Relaxed structures from a DFT study of the gas-phase protolysis MoOCl4 + HN(CH3)2 → MoO(N(CH3)2)Cl3 + HCl

They can include metastable forms and fragments. Learned potentials proposed many of the starting structures.

A free molecule (2 C, 3 Cl, 6 H, 1 Mo, 1 N and 1 O atoms, singlet), relaxed in ωB97X-D3(BJ):
14
pbc="F F F"
Mo -1.181 0.422 0.946
C -0.072 -0.809 -1.532
H 0.382 -0.225 -2.35
H 0.42 -1.795 -1.479
H -1.141 -0.947 -1.731
N 0.122 -0.11 -0.276
C 1.499 0.163 0.094
H 2.049 -0.787 0.2
H 1.542 0.698 1.056
H 1.972 0.795 -0.675
Cl -1.463 1.429 3.005
Cl -0.608 -1.44 2.239
Cl -0.902 2.618 0.206
O -2.619 -0.011 0.3

The reactants' complex (2 C, 4 Cl, 7 H, 1 Mo, 1 N and 1 O atoms, singlet), relaxed in ωB97X-D3(BJ):
16
pbc="F F F"
Mo -1.748 -0.598 0.634
Cl -1.529 1.182 2.084
Cl -0.386 -1.824 1.998
Cl -1.383 -2.123 -1.027
Cl -2.523 0.886 -0.951
O -3.198 -1.14 1.164
C 0.773 0.149 -1.548
H 1.141 -0.883 -1.607
H -0.088 0.251 -2.22
H 1.575 0.833 -1.875
N 0.363 0.439 -0.163
H 0.019 1.396 -0.145
C 1.525 0.376 0.74
H 2.324 1.059 0.404
H 1.917 -0.65 0.752
H 1.22 0.646 1.759
